Relaxed surfaces of Lu3CuSiS7 (P63)

Miller indices refer to the conventional cell with roughly a = 9.6 Å, c = 5.8 Å. A slab's termination, or an adsorbate's site, needn't be the most stable one. Unless it was free, the lattice is the bulk crystal's, which may come from another functional.

A (10-10) slab (4 Cu, 12 Lu, 28 S and 4 Si atoms), relaxed in r2SCAN:
48
Lattice="5.7739 0 0 0 9.6406 0 0 0 31.4985" pbc="T T F"
S 4.482 1.57 7.632
S 4.524 7.705 8.03
Si 5.279 9.61 8.715
S 1.618 9.58 8.828
Lu 5.599 5.362 8.923
S 3.018 4.948 9.131
Lu 2.974 2.172 9.727
S 0.349 3.064 10.225
Lu 2.888 7.674 10.328
S 4.446 0.151 10.732
S 0.315 6.825 10.863
Cu 3.276 4.797 11.368
Cu 0.505 4.756 11.63
S 3.232 2.807 12.398
S 1.51 9.354 12.458
Lu 0.006 1.976 12.695
S 3.209 6.515 12.796
Lu 5.729 7.197 13.504
S 0.316 4.534 13.8
Si 2.388 9.631 14.371
S 4.505 9.633 14.376
Lu 2.903 4.403 14.532
S 1.503 1.788 15.091
S 1.508 8.087 15.565
S 4.395 6.374 15.934
S 4.39 3.033 16.407
Lu 0.016 0.417 16.966
S 1.618 4.828 17.123
Si 5.275 4.83 17.127
S 3.203 0.286 17.698
Lu 2.842 7.264 17.994
S 0.322 7.946 18.702
Lu 2.893 2.844 18.803
S 4.397 5.107 19.04
S 0.345 2.013 19.101
Cu 3.392 0.065 19.868
Cu 0.389 0.023 20.131
S 3.202 7.636 20.635
S 1.559 4.669 20.766
Lu 0.001 6.787 21.171
S 3.236 1.756 21.273
Lu 0.087 2.648 21.771
S 0.131 9.513 22.367
Lu 2.712 9.099 22.575
S 4.505 4.881 22.671
Si 2.392 4.851 22.783
S 1.637 6.756 23.468
S 1.595 3.251 23.866

A (10-10) slab (4 Cu, 12 Lu, 28 S and 4 Si atoms), relaxed in r2SCAN:
48
Lattice="5.7739 0 0 0 9.6406 0 0 0 31.9379" pbc="T T F"
Cu 4.392 9.639 8.24
S 3.315 1.903 8.61
S 1.229 4.819 8.619
S 3.315 7.735 8.609
S 0.468 9.639 9.502
Lu 5.566 2.565 9.567
Lu 5.567 7.071 9.565
Si 2.215 4.82 10.487
Lu 2.825 9.639 10.48
S 4.343 4.82 10.556
S 1.496 3.125 11.573
S 1.496 6.517 11.571
S 4.376 1.677 12.076
S 4.375 7.962 12.076
S 1.564 0 13.122
Lu 5.755 4.822 13.054
Si 5.223 9.64 13.083
S 3.246 4.821 13.812
Lu 2.846 2.234 14.348
Lu 2.846 7.409 14.352
S 0.318 2.874 14.915
S 0.318 6.769 14.916
S 4.301 0.001 15.002
Cu 0.505 4.821 15.942
Cu 3.392 4.82 15.996
S 1.414 -0.001 16.936
S 3.205 2.872 17.022
S 3.204 6.767 17.023
Lu 5.733 2.232 17.586
Lu 5.733 7.407 17.59
S 0.359 4.82 18.126
S 4.451 0 18.816
Si 2.336 0.001 18.855
Lu 2.868 4.818 18.884
S 1.488 1.678 19.862
S 1.489 7.964 19.862
S 4.383 3.124 20.367
S 4.383 6.516 20.365
S 1.456 4.821 21.382
Lu 5.712 0.002 21.458
Si 5.102 4.821 21.451
S 3.355 0.001 22.436
Lu 2.68 2.57 22.373
Lu 2.679 7.075 22.371
S 0.428 1.905 23.329
S 4.116 4.822 23.319
S 0.428 7.737 23.328
Cu 1.505 0.002 23.698

A (10-11) slab (6 Cu, 18 Lu, 42 S and 6 Si atoms), relaxed in r2SCAN with the first 31 atoms held:
72
Lattice="9.6406 0 0 4.8203 10.151 0 0 0 30.4882" pbc="T T F"
Lu 10.021 2.454 12.168
S 11.418 7.82 12.369
S 7.629 7.488 12.599
S 4.82 9.774 12.579
Cu 9.641 6.844 13.236
S 4.82 3.554 13.37
Lu 2.791 5.603 13.501
Lu 7.23 5.06 13.876
S 4.587 0.045 14.236
S 8.088 2.166 14.197
Lu 12.051 9.715 14.167
S 1.791 1.827 14.432
S 9.874 4.955 14.35
Lu 6.849 9.173 14.542
S 5.059 6.721 14.557
Si 9.641 1.701 15.585
Cu 9.641 8.486 15.61
Lu 4.439 2.17 15.875
S 11.652 7.663 15.988
S 14.222 9.766 15.962
S 3.029 4.51 16.087
S 7.863 7.331 16.218
S 6.373 4.17 16.322
Si 4.82 5.632 16.376
Lu 10.021 5.739 16.917
S 6.598 0.953 17.118
S 2.809 0.621 17.348
S 9.641 2.907 17.328
Cu 9.641 10.128 17.985
S 4.82 6.838 18.119
Lu 12.432 8.887 18.25
S 11.739 5.025 7.756
S 7.535 4.637 7.887
Cu 9.69 4.261 8.237
Lu 2.51 3.035 9.213
S 12.925 9.149 9.28
S 9.852 2.033 9.444
Lu 7.402 2.606 9.411
S 9.508 7.318 9.509
S 6.7 8.908 9.593
Lu 12.026 6.752 9.728
S 4.978 3.553 9.8
Lu 7.09 6.305 9.879
Si 4.86 8.75 10.632
Cu 9.655 5.425 10.741
S 4.697 6.62 11.058
S 2.988 1.296 11.315
S 11.591 4.48 11.299
S 6.341 0.957 11.381
S 7.932 4.189 11.443
Lu 9.19 9.132 11.389
Si 4.791 2.392 11.596
S 9.94 8.035 18.783
Lu 7.238 8.251 18.876
Lu 7.342 2.72 19.003
S 8.102 5.394 18.996
S 4.763 3.336 19.271
S 11.472 4.858 19.311
S 5.067 9.867 19.403
Lu 1.815 1.959 19.468
Cu 4.752 1.389 20.259
Lu 4.297 5.628 20.308
S 6.826 0.611 20.477
Si 9.636 5.005 20.491
S 3.143 0.051 20.908
S 9.328 2.942 20.919
S 12.614 7.731 20.94
S 6.194 7.22 21.189
Lu 10.165 8.781 21.22
Si 4.794 8.885 21.426
S 9.639 6.31 22.089
S 4.776 9.982 23.055

A (11-22) slab (10 Cu, 30 Lu, 70 S and 10 Si atoms), relaxed in r2SCAN with the first 47 atoms held:
120
Lattice="11.2374 0 0 0 16.6979 0 0 0 28.5967" pbc="T T F"
Lu 6.843 15.526 12.378
S 1.61 15.402 12.532
S 9.562 15.845 12.504
Lu 6.516 6.518 12.574
Lu 0.898 10.18 12.573
S 9.413 2.783 12.72
S 3.794 5.566 12.72
S 3.534 9.202 12.749
S 7.028 9.241 12.652
Lu 0.57 1.172 12.769
S 0.725 7.457 13.062
S 6.143 1.296 13.182
Si 4.189 11.132 13.378
S 2.406 12.304 13.424
Si 9.807 13.915 13.378
S 7.82 13.156 13.547
Lu 10.394 5.346 13.616
Lu 4.122 3.003 14.008
S 4.818 14.51 13.975
Cu 4.699 0 14.23
S 1.139 3.542 14.183
Cu 10.318 8.349 14.23
S 10.036 10.536 14.215
S 6.554 4.394 14.305
Lu 2.708 7.177 14.855
S 8.712 7.053 15.009
S 5.426 7.496 14.98
S 2.893 0.892 15.129
Lu 8 1.831 15.05
Lu 2.38 14.867 15.051
S 10.636 0.853 15.226
Lu 7.672 9.521 15.246
S 5.278 11.132 15.197
S 10.896 13.915 15.197
S 7.827 15.806 15.539
S 2.008 9.645 15.659
Si 0.053 2.783 15.855
S 9.508 3.955 15.901
Si 5.672 5.566 15.855
S 3.685 4.807 16.023
Lu 6.259 13.695 16.093
S 0.683 6.161 16.452
Lu 11.224 11.352 16.484
Cu 6.182 0 16.707
S 5.901 2.188 16.692
Cu 0.564 8.349 16.707
S 8.242 11.891 16.66
S 0.884 10.596 7.161
S 3.465 1.214 8.236
S 9.451 7.383 8.202
Lu 9.737 10.073 8.213
Si 0.962 12.071 8.656
S 10.093 12.577 8.743
S 1.673 14.165 8.949
S 7.162 10.496 9.028
Cu 1.959 16.473 9.03
Cu 7.595 8.332 9.115
S 9.522 3.494 9.152
S 3.707 4.451 9.245
Lu 7.939 5.479 9.321
Lu 1.782 2.661 9.475
S 5.956 7.091 9.983
S 2.516 7.621 9.968
S 0.153 0.68 10.073
S 7.716 0.749 10.162
Lu 5.143 1.517 10.241
S 2.183 11.253 10.235
S 7.812 14.154 10.203
Lu 10.396 14.848 10.207
Lu 11.205 7.18 10.335
Lu 5.12 9.487 10.581
S 4.843 15.591 10.573
Si 2.843 5.644 10.725
S 10.372 9.663 10.691
Si 8.406 2.644 10.762
S 6.597 3.836 10.869
S 0.859 4.788 10.968
Lu 8.222 11.868 11.176
Lu 3.131 13.669 11.215
S 8.988 6.218 11.579
Cu 8.824 8.452 11.688
S 5.261 11.935 11.67
Cu 3.217 16.605 11.656
S 2.973 2.107 11.767
S 10.725 12.753 11.872
S 2.395 12.733 16.845
S 4.435 15.373 17.142
S 9.771 9.018 17.36
Lu 9.731 15.619 17.391
S 6.881 5.451 17.622
Lu 9.637 6.283 17.553
Lu 3.661 10.355 17.592
S 1.288 15.944 17.601
S 1.142 2.799 17.674
Lu 3.538 1.272 17.761
S 6.387 9.242 17.813
S 8.852 1.315 18.245
S 3.638 7.477 18.175
Lu 2.203 5.171 18.376
Si 7.314 11.126 18.475
Si 1.579 13.994 18.473
S 10.831 13.273 18.559
S 5.403 12.138 18.659
S 7.642 14.515 18.705
Lu 6.653 2.803 19.098
Cu 1.804 8.199 19.135
Cu 7.338 16.674 19.086
S 1.459 10.373 19.181
S 3.976 3.565 19.275
Lu 5.848 7.07 19.315
Lu 5.173 14.758 19.465
S 9.242 4.187 19.695
S 0.261 6.72 19.728
Lu 10.444 9.209 19.757
S 5.382 0.635 19.978
S 8.472 10.967 20.184
S 2.741 14.017 20.198
S 8.211 7.625 20.5
Si 8.138 5.554 20.687
S 6.229 4.996 21.153

A (20-21) slab (8 Cu, 24 Lu, 56 S and 8 Si atoms), relaxed in r2SCAN with the first 46 atoms held:
96
Lattice="9.6406 0 0 4.8203 14.2499 0 0 0 30.1342" pbc="T T F"
S 11.652 6.761 12.038
S 8.088 0.982 12.182
S 7.629 10.146 12.284
S 7.863 6.524 12.365
S 1.791 0.74 12.516
S 9.407 13.244 12.925
Lu 12.051 12.768 13.021
Si 4.82 4.976 13.081
Cu 9.641 9.751 13.099
S 3.029 3.821 13.182
S 6.373 3.579 13.517
Si 9.641 1.006 13.645
Lu 10.021 5.256 13.556
Lu 6.849 12.382 13.555
Lu 4.439 1.544 13.762
Lu 12.432 8.669 13.763
S 4.82 6.693 14.323
Lu 7.23 8.283 14.297
S 5.059 10.076 14.386
S 4.582 13.414 14.695
S 9.874 8.341 14.779
Cu 9.641 12.09 14.79
S 9.641 2.723 14.886
S 6.598 0.812 15.339
S 11.652 11.44 15.421
S 8.088 5.661 15.564
S 2.809 0.575 15.667
S 7.863 11.203 15.748
S 11.432 5.419 15.899
S 4.587 3.674 16.308
Lu 7.231 3.197 16.404
Cu 4.82 0.18 16.482
Si 4.82 9.655 16.464
S 3.029 8.5 16.565
Lu 2.029 2.811 16.938
S 6.373 8.258 16.9
Lu 10.021 9.936 16.939
Si 9.641 5.685 17.028
Lu 4.439 6.224 17.145
Lu 12.432 13.348 17.146
S 4.82 11.372 17.706
Lu 7.23 12.962 17.68
S 0.239 0.505 17.769
S 9.402 3.843 18.078
Cu 4.82 2.52 18.173
S 9.874 13.021 18.162
S 12.77 10.287 8.587
S 2.207 5.697 8.654
S 2.363 1.659 8.82
S 7.637 5.664 8.902
S 6.591 10.229 8.916
S 10.324 13.372 9.048
Cu 9.783 5.293 9.428
S 9.514 8.734 9.511
Si 3.947 0.377 9.704
Lu 12.039 8.039 9.75
Si 4.73 10.419 9.906
Lu 7.064 7.919 10.134
S 7.392 13.085 10.252
Lu 0.53 0.359 10.372
Lu 2.769 3.877 10.407
Lu 9.247 11.219 10.389
S 4.786 1.914 10.971
Lu 7.318 4.225 10.953
S 4.959 5.427 11.018
S 9.866 3.716 11.218
S 4.646 8.685 11.192
Cu 9.649 7.425 11.341
S 4.54 12.196 11.25
S 11.407 10.443 11.983
S 9.712 7.361 18.347
S 6.541 5.418 18.537
S 6.876 1.763 18.627
S 2.864 5.226 19.033
S 3.06 1.557 19.145
S 8.117 10.335 19.066
S 11.533 10.171 19.387
Si 9.69 0.282 19.92
Cu 4.909 4.625 19.857
Lu 7.388 7.7 19.885
Lu 5.293 0.346 20.211
Lu 4.336 11.07 20.182
Lu 7.565 3.749 20.343
S 12.687 13.42 20.27
Lu 11.83 7.496 20.396
S 4.773 8.49 20.412
S 6.268 12.982 20.386
Si 9.69 10.531 20.545
Lu 2.657 3.515 21.012
S 9.769 2.101 21.108
S 5.204 2.882 21.421
S 9.545 8.648 21.552
S 9.709 12.293 21.648
Cu 4.968 6.383 21.705
S 7.202 5.921 21.774
S 2.827 5.83 22.29
